Relaxed structures: R-3m RbSmSe2(0001) on R-3c Al2O3(0001)

4 cells of RbSmSe2(0001) on 3 of Al2O3(0001), with [11-20] along [10-10]; the film is strained by −4.1% and −4.1% in the plane and +2.6% along its normal. The learned potential PET-MAD placed the film on the substrate, for up to three pairs of terminations. DFT then relaxed up to 6 Å on each side of the interface, with the rest of the substrate held and the rest of the film rigid, and the same atoms of each slab alone.

The interface (48 Al, 72 O, 12 Rb, 24 Se and 12 Sm atoms), relaxed in r2SCAN+rVV10:
168
Lattice="0 8.2256 0 -7.1236 -4.1128 0 0 0 56" pbc="T T F"
Al -2.374 -1.37 7.432
Al -4.748 2.742 7.432
Al 0.001 2.742 7.432
O -6.32 -2.845 7.625
O -4.053 -1.332 7.624
O -6.249 0.062 7.625
O -1.5 0.062 7.625
O -3.945 1.268 7.625
O -6.427 2.781 7.624
O -1.678 2.781 7.624
O -3.874 4.175 7.625
O -1.571 5.381 7.625
Al -2.374 1.37 8.508
Al -4.749 5.483 8.508
Al 0 5.483 8.508
Al -4.749 0 8.771
Al 0 0 8.771
Al -2.374 4.112 8.771
O -5.489 -1.463 9.771
O -3.112 0.089 9.772
O -5.646 1.371 9.773
O -0.896 1.371 9.773
O -3.115 2.649 9.771
O -5.486 4.202 9.772
O -0.737 4.202 9.772
O -3.271 5.484 9.773
O -0.74 6.762 9.771
Al -4.749 2.741 10.646
Al 0 2.741 10.646
Al -2.374 6.854 10.646
Al -4.749 -2.742 11.103
Al -2.375 1.371 11.103
Al 0 5.484 11.103
O -6.396 -2.631 11.949
O -3.829 -1.371 11.949
O -6.396 -0.111 11.949
O -1.647 -0.111 11.949
O -4.022 1.482 11.949
O -6.203 2.742 11.949
O -1.454 2.742 11.949
O -4.022 4.001 11.949
O -1.647 5.595 11.949
Al -4.749 0 12.787
Al 0 0 12.787
Al -2.374 4.113 12.787
Al -2.374 -1.371 13.27
Al -4.749 2.742 13.27
Al 0 2.742 13.27
O -5.476 -1.259 14.107
O -3.295 0 14.107
O -5.476 1.26 14.107
O -0.727 1.259 14.107
O -3.102 2.853 14.107
O -5.669 4.113 14.107
O -0.92 4.113 14.107
O -3.102 5.372 14.107
O -0.727 6.966 14.107
Al -4.749 -2.742 14.946
Al -2.374 1.371 14.946
Al 0 5.484 14.946
Al -4.749 0 15.428
Al 0 0 15.428
Al -2.374 4.113 15.428
O -6.203 -2.742 16.266
O -4.022 -1.482 16.266
O -6.396 0.111 16.266
O -1.647 0.111 16.266
O -3.829 1.371 16.266
O -6.396 2.63 16.266
O -1.647 2.631 16.266
O -4.022 4.224 16.266
O -1.454 5.484 16.266
Al -2.374 -1.371 17.104
Al -4.749 2.742 17.104
Al 0 2.742 17.104
Al -4.749 -2.742 17.587
Al -2.374 1.371 17.587
Al 0 5.484 17.587
O -5.669 -1.371 18.425
O -3.102 -0.111 18.425
O -5.476 1.482 18.425
O -0.727 1.482 18.425
O -3.295 2.742 18.425
O -5.476 4.001 18.425
O -0.727 4.001 18.425
O -3.102 5.595 18.425
O -0.92 6.855 18.425
Al -4.764 0.028 19.298
Al -7.093 4.115 19.296
Al -2.392 4.084 19.284
Al -2.373 6.854 19.607
Al -7.118 -1.371 19.781
Al -4.753 2.743 19.76
O -6.389 -2.864 20.595
O -6.196 0.01 20.599
O -4.012 1.282 20.602
O -6.391 2.837 20.61
O -1.659 2.854 20.594
O -3.847 4.108 20.605
O -3.921 -1.305 20.659
O -1.537 -0.055 20.654
O -1.654 5.477 20.66
Al -2.379 1.409 21.641
Al -7.096 1.365 21.669
Al -4.781 5.463 21.678
Al -7.113 -4.088 21.925
Al -4.786 0.004 21.932
Al -2.361 4.078 21.898
Al -2.394 -1.374 22.126
O -3.164 0.084 22.677
O -0.829 1.391 22.736
O -0.76 4.148 22.735
O -3.232 5.437 22.69
O -0.753 6.823 22.727
O -5.485 -1.414 22.757
O -5.621 1.327 22.811
O -3.085 2.707 22.829
O -5.557 4.199 22.809
Al -4.757 2.746 23.113
Al -7.077 -1.363 23.45
Rb -1.956 0.431 24.975
Rb -1.857 5.208 24.972
Se -0.191 2.797 26.235
Se -4.13 0.791 27.065
Se -4.092 4.899 27.052
Se -0.503 6.95 27.131
Sm -6.464 -3.288 28.52
Sm -6.467 0.759 28.567
Sm -3.004 2.84 28.622
Sm -2.922 -1.271 28.706
Se -5.318 2.847 30.225
Se -5.34 -1.279 30.289
Se -1.684 0.841 30.262
Se -1.699 4.842 30.274
Rb -4.111 0.784 32.667
Rb -0.549 2.84 32.667
Rb -4.111 4.897 32.667
Rb -0.549 6.953 32.667
Se -6.486 -3.328 35.071
Se -2.924 -1.272 35.071
Se -6.486 0.784 35.071
Se -2.924 2.841 35.071
Sm -5.296 -1.272 36.726
Sm -1.735 0.785 36.726
Sm -5.296 2.841 36.726
Sm -1.735 4.897 36.726
Se -4.11 0.784 38.38
Se -0.548 2.84 38.38
Se -4.11 4.897 38.38
Se -0.548 6.953 38.38
Rb -6.485 -3.329 40.784
Rb -2.923 -1.272 40.784
Rb -6.485 0.784 40.784
Rb -2.923 2.84 40.784
Se -5.299 -1.272 43.188
Se -1.737 0.784 43.188
Se -5.299 2.841 43.188
Se -1.737 4.897 43.188
Sm -4.128 0.781 44.792
Sm -0.532 2.838 44.795
Sm -4.128 4.893 44.792
Sm -0.532 6.951 44.795
Se -6.465 -3.329 46.39
Se -2.939 -1.274 46.383
Se -6.465 0.783 46.39
Se -2.939 2.838 46.383
Rb -1.729 0.778 48.521
Rb -1.729 4.891 48.521

The strained slab of R-3m RbSmSe2(0001) alone (12 Rb, 24 Se and 12 Sm atoms), relaxed in r2SCAN+rVV10:
48
Lattice="0 8.2256 0 -7.1236 -4.1128 0 0 0 38.4" pbc="T T F"
Rb -1.84 0.748 7.355
Rb -1.84 4.86 7.355
Se -4.231 0.75 9.412
Se -0.621 2.805 9.418
Se -4.231 4.863 9.412
Se -0.621 6.918 9.418
Sm -6.565 -3.365 11.085
Sm -3.038 -1.308 11.074
Sm -6.565 0.747 11.085
Sm -3.038 2.805 11.074
Se -5.399 -1.31 12.747
Se -1.831 0.747 12.734
Se -5.399 2.803 12.747
Se -1.831 4.86 12.734
Rb -4.206 0.747 15.135
Rb -0.644 2.803 15.135
Rb -4.206 4.86 15.135
Rb -0.644 6.916 15.135
Se -6.582 -3.365 17.54
Se -3.02 -1.309 17.54
Se -6.582 0.747 17.54
Se -3.02 2.804 17.54
Sm -5.392 -1.309 19.194
Sm -1.83 0.748 19.194
Sm -5.392 2.804 19.194
Sm -1.83 4.861 19.194
Se -4.206 0.747 20.849
Se -0.644 2.803 20.849
Se -4.206 4.86 20.849
Se -0.644 6.916 20.849
Rb -6.581 -3.366 23.253
Rb -3.019 -1.309 23.253
Rb -6.581 0.747 23.253
Rb -3.019 2.803 23.253
Se -5.394 -1.309 25.657
Se -1.833 0.748 25.657
Se -5.394 2.804 25.657
Se -1.833 4.86 25.657
Sm -4.223 0.744 27.261
Sm -0.628 2.801 27.264
Sm -4.223 4.856 27.261
Sm -0.628 6.914 27.264
Se -6.561 -3.366 28.858
Se -3.035 -1.311 28.851
Se -6.561 0.746 28.858
Se -3.035 2.801 28.851
Rb -1.825 0.742 30.989
Rb -1.825 4.854 30.989
